Relaxed structures from a DFT study of interstitial H in amorphous InGaZnO4 of low density (5.24 g/cm³)

They can include metastable forms and reference structures, such as a clean host or a free molecule. Learned potentials proposed many of the starting structures, and made any amorphous part.

A periodic cell (24 Ga, 1 H, 24 In, 96 O and 24 Zn atoms, charge -1), relaxed in HSE06:
169
Lattice="13.4954 0 0 0 13.4954 0 0 0 13.4954" pbc="T T T"
Zn 11.779 1.707 0.071
O 9.804 1.586 0.178
Ga 6.013 7.795 0.246
O 4.72 11.101 0.21
In 8.97 13.201 0.314
O 4.461 1.093 0.356
O 12.818 10.373 0.53
O 1.968 12.526 0.5
O 13.04 0.224 0.617
Zn 8.441 2.795 0.732
Ga 0.784 5.944 0.685
O 6.044 5.97 0.678
O 2.566 6.329 0.652
O 2.043 9.526 0.677
O 0.607 4.139 0.973
Ga 11.091 10.533 1.021
O 10.673 12.29 1.036
Zn 8.953 8.307 1.118
Zn 2.18 2.997 1.21
In 5.89 12.476 1.151
Zn 3.081 11.028 1.262
O 4.692 8.057 1.526
Zn 0.388 9.109 1.498
In 4.252 5.778 1.808
O 13.436 7.106 1.814
O 7.893 12.233 1.776
Zn 1.075 0.003 1.945
O 3.725 3.779 1.865
O 11.869 2.062 2.107
O 10.293 7.477 2.227
In 4.476 1.884 2.436
Zn 13.095 3.496 2.425
In 11.695 13.466 2.352
O 2.115 1.493 2.633
O 8.78 3.103 2.593
Zn 11.698 6.321 2.588
O 5.095 13.451 2.821
O 8.505 9.267 2.898
O 11.226 10.204 2.892
O 11.45 4.469 2.957
O 6.105 10.763 2.963
O 6.023 3.1 3.074
Zn 4.891 9.21 3.066
Ga 7.933 10.976 3.099
Ga 10.449 2.647 3.214
O 13.305 12.512 3.211
O 3.446 10.732 3.255
O 10.139 0.724 3.48
Ga 10.16 8.79 3.497
O 0.397 9.515 3.463
O 4.519 5.902 3.805
Zn 0.597 7.457 3.82
Ga 12.732 10.867 3.827
Ga 7.571 2.758 3.942
O 0.345 3.533 4.243
In 4.916 11.947 4.231
O 2.347 7.848 4.287
Zn 2.153 9.807 4.37
O 12.577 6.498 4.495
O 8.933 11.719 4.459
In 1.853 2.263 4.565
Ga 8.932 0.051 4.678
O 3.887 2.564 4.749
In 5.19 4.228 4.726
O 7.615 1.239 4.948
O 10.494 3.028 5.04
In 12.085 4.381 4.993
O 5.101 8.669 5.034
O 10.477 8.386 5.232
O 7.178 3.92 5.381
In 3.842 7.046 5.431
O 12.204 11.093 5.561
O 6.306 11.153 5.742
Zn 10.38 11.593 5.877
O 4.229 12.958 5.906
Ga 6.379 9.377 6.108
O 1.892 10.766 6.109
O 1.977 1.083 6.246
Zn 4.232 1.38 6.26
In 11.978 7.266 6.348
O 9.815 13.436 6.357
O 4.681 5.387 6.456
O 7.741 8.199 6.516
Zn 10.419 1.82 6.599
Ga 9.445 8.777 6.696
Zn 2.44 12.654 6.743
O 11.987 5.222 6.891
O 0.016 8.489 6.881
O 12.217 2.242 7.108
In 0.015 10.665 7.149
In 7.273 2.926 7.156
O 2.987 7.821 7.21
O 9.641 10.481 7.299
In 3.343 9.896 7.515
In 5.427 11.928 7.485
O 5.416 2.102 7.568
In 0.524 1.336 7.709
O 0.951 3.479 7.792
O 10.622 7.888 7.828
Ga 12.658 3.865 7.909
O 0.816 12.636 7.904
O 8.885 1.988 7.989
Ga 1.338 7.85 7.98
Zn 8.659 13.399 8.004
O 6.345 9.602 8.123
Ga 5.142 5.321 8.217
Zn 7.151 7.801 8.443
O 6.825 13.046 8.433
O 6.842 4.528 8.545
H 5.541 9.535 8.645
O 3.915 13.045 8.604
O 1.612 9.52 8.84
O 12.293 10.954 8.801
Zn 1.846 4.669 8.946
Ga 10.478 10.786 8.924
O 0.841 6.417 8.988
O 5.533 6.933 9.052
O 3.762 4.622 9.176
O 9.87 12.469 9.277
In 5.48 1.017 9.36
O 8.587 6.958 9.435
O 13.319 1.063 9.628
Ga 10.233 7.786 9.626
O 12.131 3.81 9.655
Ga 7.85 5.31 9.921
In 0.064 12.456 9.904
Zn 8.831 2.26 10.043
O 9.882 9.513 10.202
Ga 3.589 12.394 10.312
O 9.193 4.168 10.358
Zn 10.859 4.995 10.403
Ga 12.141 2.133 10.489
O 11.521 6.791 10.509
O 7.229 1.298 10.613
O 10.47 1.401 10.663
Ga 1.894 9.777 10.678
O 3.591 10.561 10.704
O 4.488 2.276 10.904
Ga 3.631 3.881 10.892
O 1.784 4.117 10.887
Zn 5.226 6.711 10.928
In 0.162 6.808 10.882
Ga 10.449 13.071 10.917
O 2.109 13.217 10.992
O 5.091 13.142 11.102
O 0.643 10.938 11.242
Zn 7.113 12.673 11.209
O 6.892 10.72 11.292
O 6.985 5.826 11.434
O 1.704 8.116 11.481
O 12.143 12.701 11.47
O 9.136 12.24 11.926
O 4.509 5.074 11.971
In 8.67 10.038 11.972
Zn 5.151 10.333 11.979
O 12.565 2.78 12.166
O 4.877 8.177 12.233
In 5.888 1.587 12.338
Ga 0.688 3.659 12.328
O 0.105 5.592 12.484
In 2.807 0.551 12.722
Ga 6.194 4.829 12.75
O 1.861 2.346 12.958
In 0.052 11.988 12.979
O 6.989 0.035 13.17
O 6.914 3.227 13.187
In 3.043 8.098 13.233
O 7.587 8.514 13.332
O 9.979 9.578 13.479

A periodic cell (24 Ga, 1 H, 24 In, 96 O and 24 Zn atoms, charge -1), relaxed in r2SCAN:
169
Lattice="13.4954 0 0 0 13.4954 0 0 0 13.4954" pbc="T T T"
O 9.992 9.534 0.048
O 9.883 1.606 0.224
Zn 11.855 1.561 0.249
O 4.764 11.069 0.151
O 4.592 1.025 0.275
Ga 6.021 7.824 0.269
O 2.147 12.684 0.293
In 9.08 13.195 0.411
O 12.832 10.36 0.578
O 2.028 9.614 0.703
O 13.196 0.157 0.77
Zn 8.584 2.848 0.835
Ga 0.707 5.973 0.785
O 6.144 6.05 0.781
O 2.501 6.341 0.758
Zn 2.567 3.315 0.887
O 0.775 4.089 0.94
Ga 11.093 10.523 1.075
O 10.814 12.319 1.089
In 5.93 12.448 1.132
Zn 8.923 8.287 1.161
Zn 3.104 11.131 1.178
O 4.291 3.86 1.299
O 4.644 8.071 1.536
Zn 0.403 9.152 1.605
Zn 1.427 0.381 1.673
O 7.937 12.206 1.804
In 4.295 5.858 1.859
O 13.376 7.145 1.915
O 12.055 1.902 2.247
O 2.426 1.911 2.3
In 4.619 1.974 2.333
O 10.079 7.271 2.323
Zn 13.29 3.376 2.426
Zn 11.63 6.273 2.614
O 8.911 3.14 2.686
In 11.98 13.237 2.662
O 5.163 0.015 2.786
O 11.641 4.39 2.912
O 11.148 9.929 2.879
O 6.06 10.806 2.883
O 8.374 9.213 2.978
Zn 4.819 9.284 3.024
Ga 10.587 2.551 3.243
O 6.108 3.152 3.169
O 3.389 10.82 3.241
Ga 7.906 10.964 3.157
O 10.175 0.673 3.448
O 0.356 9.648 3.544
Ga 10.01 8.631 3.562
O 0.933 0.217 3.658
Ga 12.5 10.913 3.794
O 4.228 5.7 3.873
Zn 0.487 7.556 3.916
Ga 7.677 2.842 4.024
In 4.907 12.019 4.191
H 1.018 12.892 4.154
O 0.5 3.472 4.26
O 2.27 7.895 4.319
In 1.888 1.994 4.438
Zn 2.143 9.851 4.416
O 12.495 6.518 4.536
O 8.936 11.726 4.501
Ga 9.001 0.073 4.701
O 3.923 2.458 4.698
In 5.168 4.163 4.841
O 5.072 8.533 4.865
In 12.242 4.347 4.993
O 7.746 1.337 5.081
O 10.62 3.004 5.058
O 10.29 8.295 5.322
In 3.738 6.994 5.448
O 7.203 3.992 5.465
O 12.171 10.978 5.625
O 6.369 11.101 5.582
Zn 10.367 11.547 5.924
Ga 6.211 9.326 6.015
O 4.376 12.938 5.991
Zn 4.214 1.382 6.283
O 2.097 10.654 6.263
O 2.155 1.037 6.366
In 11.875 7.228 6.414
O 9.897 13.426 6.385
Zn 10.497 1.817 6.606
O 4.611 5.334 6.556
O 7.571 8.322 6.788
Ga 9.334 8.772 6.815
Zn 2.529 12.565 6.83
O 12.036 5.171 6.924
O 13.468 8.461 6.874
O 12.263 2.211 7.204
In 7.331 2.897 7.182
In 0.052 10.626 7.163
O 2.97 7.765 7.266
O 9.605 10.487 7.384
In 5.73 11.919 7.397
O 5.419 2.066 7.614
In 0.598 1.32 7.737
O 5.477 9.697 7.742
In 3.399 9.762 7.826
O 0.993 3.453 7.875
O 10.519 7.837 7.895
O 0.795 12.603 7.872
O 8.967 2 8.037
Ga 12.696 3.846 7.997
Ga 1.277 7.801 7.969
Zn 8.815 13.437 8.061
Ga 5.073 5.207 8.33
O 3.769 11.854 8.37
O 6.939 13.132 8.448
Zn 6.832 7.893 8.542
O 6.801 4.473 8.621
O 0.799 6.347 8.928
O 1.599 9.424 8.935
O 12.348 10.897 8.863
Zn 1.912 4.676 8.951
Ga 10.529 10.758 8.981
O 5.368 6.869 9.15
O 9.953 12.465 9.332
O 3.757 4.449 9.374
In 5.648 1.148 9.454
O 8.398 7.07 9.539
O 13.425 1.057 9.692
Ga 10.145 7.744 9.701
O 12.192 3.788 9.772
In 0.122 12.435 9.921
Ga 7.78 5.348 9.987
Zn 8.94 2.318 10.067
Ga 3.659 12.102 10.219
O 9.182 4.227 10.332
O 9.902 9.505 10.255
Zn 10.859 4.999 10.386
O 11.512 6.762 10.484
Ga 12.225 2.086 10.584
O 7.321 1.403 10.686
O 10.526 1.399 10.708
O 2.296 13.215 10.705
Ga 1.843 9.649 10.791
O 3.598 10.327 10.78
O 5.163 13.025 10.76
In 0.257 6.541 10.908
O 4.473 2.185 11.045
O 1.591 4.555 10.978
Zn 5.108 6.58 11.025
Ga 10.509 13.063 10.987
Ga 3.425 3.791 11.182
O 6.92 10.653 11.24
O 0.736 10.965 11.304
Zn 7.139 12.594 11.27
O 6.872 5.73 11.515
O 12.223 12.736 11.534
O 1.676 7.995 11.576
In 8.707 10.025 12.015
Zn 5.217 10.173 11.979
O 9.187 12.219 11.978
O 4.414 5.03 12.13
O 12.694 2.612 12.301
O 4.857 8.119 12.278
In 3.047 0.675 12.389
In 6.09 1.679 12.437
Ga 0.609 3.776 12.41
O 2.243 2.667 12.543
O 13.327 5.621 12.674
Ga 6.106 4.805 12.935
In 0.12 11.973 13.056
O 7.071 13.463 13.124
O 7.047 3.286 13.319
In 3.013 8.108 13.317
O 7.566 8.608 13.375

A periodic cell (24 Ga, 1 H, 24 In, 96 O and 24 Zn atoms, charge -1), relaxed in HSE06:
169
Lattice="13.4954 0 0 0 13.4954 0 0 0 13.4954" pbc="T T T"
O 9.999 9.531 0.035
O 9.86 1.593 0.217
Zn 11.839 1.58 0.238
O 4.778 11.086 0.163
O 4.592 1.039 0.263
Ga 6.032 7.805 0.272
O 2.127 12.687 0.309
In 9.07 13.187 0.386
O 12.833 10.376 0.559
O 2.05 9.6 0.711
O 13.175 0.159 0.76
Zn 8.58 2.85 0.84
Ga 0.725 5.968 0.78
O 6.138 6.031 0.781
O 2.515 6.343 0.769
Zn 2.549 3.297 0.909
O 0.765 4.093 0.941
Zn 8.939 8.275 1.15
Ga 11.097 10.521 1.063
O 10.787 12.307 1.086
In 5.938 12.455 1.138
Zn 3.109 11.132 1.171
O 4.26 3.862 1.34
O 4.67 8.061 1.543
Zn 0.404 9.168 1.586
Zn 1.4 0.363 1.702
O 7.935 12.229 1.797
In 4.305 5.852 1.869
O 13.388 7.14 1.9
O 12.033 1.913 2.23
O 2.428 1.89 2.321
In 4.61 1.968 2.32
O 10.084 7.267 2.327
Zn 13.279 3.375 2.431
Zn 11.641 6.278 2.606
In 11.953 13.241 2.635
O 8.9 3.131 2.696
O 5.149 0.013 2.772
O 11.64 4.398 2.918
O 11.163 9.919 2.864
O 6.077 10.821 2.89
O 8.398 9.231 2.952
Zn 4.85 9.286 3.029
Ga 7.919 10.975 3.139
O 6.08 3.13 3.185
Ga 10.581 2.555 3.252
O 3.415 10.816 3.253
O 10.193 0.679 3.463
O 0.363 9.658 3.526
Ga 10.016 8.633 3.553
O 0.927 0.242 3.683
Ga 12.506 10.919 3.772
O 4.253 5.719 3.878
Zn 0.498 7.561 3.893
Ga 7.654 2.823 4.021
In 4.915 12.029 4.186
H 0.898 12.933 4.2
O 0.497 3.47 4.262
O 2.271 7.896 4.34
Zn 2.148 9.855 4.407
In 1.886 2.004 4.454
O 12.508 6.526 4.541
O 8.943 11.727 4.485
Ga 9.002 0.067 4.689
O 3.897 2.489 4.741
In 5.155 4.169 4.84
O 5.097 8.526 4.871
O 7.736 1.309 5.043
In 12.25 4.36 4.979
O 10.647 3.011 5.059
O 10.287 8.283 5.313
In 3.752 7.009 5.447
O 7.181 3.965 5.467
O 12.184 11 5.603
O 6.356 11.118 5.583
Zn 10.371 11.555 5.916
Ga 6.199 9.349 6.03
O 4.36 12.943 5.979
Zn 4.203 1.389 6.301
O 2.065 10.661 6.266
O 2.133 1.042 6.38
In 11.881 7.223 6.408
O 9.887 13.428 6.376
Zn 10.497 1.816 6.599
O 4.622 5.353 6.553
O 7.567 8.359 6.812
Ga 9.341 8.759 6.807
Zn 2.51 12.572 6.831
O 12.064 5.168 6.908
O 13.445 8.465 6.919
In 0.031 10.634 7.148
O 12.259 2.191 7.225
In 7.316 2.925 7.204
O 2.958 7.785 7.25
O 9.644 10.465 7.369
In 5.697 11.935 7.385
O 5.427 2.065 7.63
O 5.429 9.745 7.716
In 0.589 1.315 7.75
In 3.371 9.782 7.805
O 0.984 3.442 7.889
O 10.51 7.8 7.88
O 0.769 12.603 7.875
O 8.948 2.011 8.024
Ga 12.69 3.834 7.987
Ga 1.282 7.812 7.982
Zn 8.799 13.439 8.046
Ga 5.075 5.224 8.327
O 3.746 11.868 8.373
O 6.923 13.131 8.416
O 6.811 4.502 8.617
Zn 6.88 7.843 8.55
O 12.344 10.893 8.853
Zn 1.91 4.666 8.959
O 0.828 6.364 8.959
O 1.623 9.418 8.955
Ga 10.529 10.754 8.975
O 5.382 6.876 9.154
O 9.94 12.453 9.322
O 3.767 4.456 9.364
In 5.664 1.142 9.453
O 8.43 7.05 9.553
O 13.427 1.04 9.7
Ga 10.17 7.736 9.693
O 12.179 3.771 9.756
In 0.101 12.423 9.91
Ga 7.799 5.338 10.001
Zn 8.951 2.323 10.064
O 9.91 9.493 10.244
Ga 3.664 12.115 10.221
O 9.199 4.23 10.353
Zn 10.884 4.993 10.415
O 11.529 6.765 10.492
Ga 12.227 2.078 10.575
O 10.531 1.385 10.7
O 7.309 1.452 10.677
O 5.193 13.013 10.726
O 2.321 13.227 10.736
Ga 1.854 9.667 10.804
O 3.598 10.353 10.809
In 0.276 6.569 10.919
O 4.471 2.174 11.039
O 1.619 4.523 10.981
Zn 5.12 6.577 11.03
Ga 10.497 13.052 10.973
Ga 3.444 3.78 11.168
O 6.93 10.61 11.259
O 0.745 10.989 11.299
Zn 7.113 12.546 11.292
O 6.885 5.727 11.518
O 12.208 12.713 11.516
O 1.672 8.019 11.599
In 8.719 10.001 12.007
Zn 5.213 10.164 11.995
O 9.182 12.206 11.969
O 4.436 5.007 12.119
O 12.691 2.623 12.286
O 4.853 8.106 12.295
In 3.031 0.679 12.416
In 6.086 1.672 12.422
Ga 0.625 3.764 12.405
O 2.235 2.651 12.569
O 13.367 5.621 12.659
Ga 6.12 4.798 12.929
In 0.109 11.991 13.044
O 7.058 13.457 13.111
O 7.032 3.271 13.322
In 3.023 8.099 13.332
O 7.579 8.569 13.362

A periodic cell (24 Ga, 24 In, 96 O and 24 Zn atoms), relaxed in r2SCAN:
168
Lattice="13.4954 0 0 0 13.4954 0 0 0 13.4954" pbc="T T T"
O 9.784 1.584 0.138
Zn 11.746 1.66 0.103
O 4.727 11.075 0.134
Ga 6.04 7.806 0.22
O 9.966 9.688 0.183
O 4.543 1.002 0.265
O 2.074 12.658 0.278
In 9.047 13.187 0.486
O 2 9.594 0.634
O 13.074 0.231 0.657
Ga 0.706 5.994 0.74
O 6.141 6.03 0.74
Zn 8.518 2.829 0.808
O 2.493 6.366 0.755
O 12.846 10.504 0.782
Zn 2.466 3.26 0.908
O 0.722 4.117 0.912
In 5.871 12.474 1.128
Zn 8.904 8.356 1.19
Ga 11.095 10.632 1.212
Zn 3.069 11.107 1.159
O 4.17 3.827 1.351
O 4.664 8.063 1.488
O 10.741 12.386 1.467
Zn 0.416 9.111 1.556
Zn 1.304 0.267 1.685
In 4.297 5.832 1.831
O 13.381 7.146 1.913
O 11.85 2.158 2.039
O 7.859 12.407 1.961
O 2.32 1.799 2.268
In 4.493 1.937 2.362
Zn 13.192 3.488 2.392
O 10.055 7.351 2.365
In 12.026 0.116 2.6
O 8.813 3.118 2.663
Zn 11.619 6.367 2.663
O 6.041 10.821 2.849
O 5.014 13.471 2.767
O 11.56 4.501 2.982
Zn 4.849 9.261 2.98
O 8.331 9.31 3.009
O 11.128 9.981 3.017
O 6.014 3.076 3.168
O 3.374 10.746 3.211
Ga 7.858 11.07 3.232
Ga 10.514 2.737 3.268
O 0.43 0.108 3.478
O 0.435 9.519 3.548
Ga 9.903 8.664 3.622
O 10.354 0.814 3.66
O 4.307 5.733 3.851
Zn 0.61 7.382 3.892
Ga 7.587 2.828 4.015
O 0.396 3.414 4.216
Ga 12.479 10.302 4.158
In 4.843 11.987 4.167
In 1.631 1.769 4.317
O 2.333 7.843 4.326
Zn 2.223 9.793 4.467
O 9.001 11.782 4.521
O 3.724 2.424 4.619
O 12.525 6.556 4.56
Ga 9.052 0.124 4.736
In 5.034 4.086 4.815
O 5.097 8.565 4.851
In 12.224 4.359 5.033
O 7.745 1.334 5.077
O 10.492 3.165 5.098
O 7.08 3.961 5.447
O 10.393 8.446 5.35
In 3.822 6.989 5.457
O 6.396 11.142 5.529
O 12.225 11.142 5.684
Ga 6.242 9.369 5.987
Zn 10.352 11.625 6.009
O 4.343 12.939 5.956
Zn 4.098 1.396 6.205
O 2.036 0.959 6.254
O 2.114 10.624 6.274
O 4.547 5.287 6.547
In 11.913 7.237 6.457
O 9.899 13.482 6.452
Zn 10.439 1.912 6.604
O 7.609 8.353 6.744
O 13.486 8.517 6.844
Ga 9.363 8.814 6.845
Zn 2.506 12.543 6.773
O 12.061 5.207 6.944
O 12.253 2.269 7.109
In 7.262 2.865 7.153
O 3.01 7.799 7.259
In 0.116 10.645 7.279
In 5.724 11.971 7.346
O 9.621 10.521 7.425
O 5.332 2.035 7.564
In 0.545 1.301 7.675
O 5.517 9.741 7.713
O 1.003 3.422 7.873
Ga 1.31 7.822 7.93
O 10.545 7.871 7.906
In 3.44 9.779 7.862
O 0.825 12.596 7.912
O 8.919 2.035 8.044
Ga 12.719 3.858 7.98
Zn 8.793 13.479 8.107
Ga 5.062 5.202 8.307
O 3.77 11.877 8.35
O 6.909 13.167 8.435
Zn 6.842 7.901 8.493
O 6.776 4.451 8.603
Zn 1.921 4.677 8.913
O 0.805 6.362 8.867
O 1.579 9.453 8.912
O 12.316 10.952 8.887
Ga 10.507 10.785 9.045
O 5.374 6.88 9.093
In 5.595 1.167 9.434
O 3.753 4.477 9.376
O 9.857 12.46 9.413
O 8.403 7.069 9.483
O 13.36 1.064 9.628
O 12.162 3.81 9.726
Ga 10.139 7.749 9.709
Ga 7.77 5.352 9.94
In 0.122 12.471 9.949
Zn 8.886 2.329 10.08
Ga 3.627 12.124 10.194
O 9.159 4.233 10.339
O 9.899 9.503 10.301
Zn 10.835 5.009 10.373
Ga 12.187 2.115 10.521
O 11.509 6.764 10.47
O 7.285 1.36 10.681
O 10.496 1.42 10.696
O 3.584 10.337 10.736
O 2.24 13.203 10.715
Ga 1.827 9.66 10.783
O 5.11 13.052 10.759
O 1.575 4.576 10.946
In 0.27 6.545 10.858
O 4.443 2.203 11.035
Zn 5.09 6.598 10.971
Ga 10.482 13.096 11.03
Ga 3.408 3.81 11.177
O 6.934 10.702 11.265
O 0.682 10.937 11.309
Zn 7.103 12.635 11.253
O 6.86 5.764 11.46
O 1.696 7.989 11.533
O 12.204 12.749 11.534
Zn 5.209 10.208 11.958
O 4.4 5.056 12.114
In 8.719 10.066 12.053
O 9.259 12.212 12.102
O 12.652 2.678 12.22
O 4.88 8.138 12.234
In 2.991 0.679 12.395
In 6.041 1.654 12.434
Ga 0.586 3.804 12.373
O 2.2 2.68 12.528
O 13.321 5.661 12.638
Ga 6.114 4.818 12.863
In 0.092 11.991 13.038
O 7.044 13.438 13.122
O 7.004 3.282 13.268
In 3.041 8.1 13.278
O 7.599 8.595 13.35
